Relaxed surfaces of C7Ti8O2Li (P-3m1)

Miller indices refer to the conventional cell with roughly a = 3.0 Å, c = 22.2 Å. A slab's termination, or an adsorbate's site, needn't be the most stable one. Unless it was free, the lattice is the bulk crystal's, which may come from another functional.

A (0001) slab (7 C, 1 Li, 2 O and 8 Ti atoms), relaxed in r2SCAN with the first 10 atoms held:
18
Lattice="3.0394 0 0 -1.5197 2.6322 0 0 0 35.7415" pbc="T T F"
Ti 0 1.755 12.284
C 1.52 0.877 13.501
Ti 0 0 14.768
C 0 1.755 16.012
Ti 1.52 0.877 17.266
C 0 0 18.518
Ti 0 1.755 19.769
C 1.52 0.877 21.023
Ti 0 0 22.268
C 0 1.755 23.534
Li 0 0 7.661
O 0 1.755 8.516
Ti 1.52 0.877 9.842
C 0 0 10.958
Ti 1.52 0.877 24.785
C 0 0 26.036
Ti 0 1.755 27.348
O 1.52 0.877 28.235
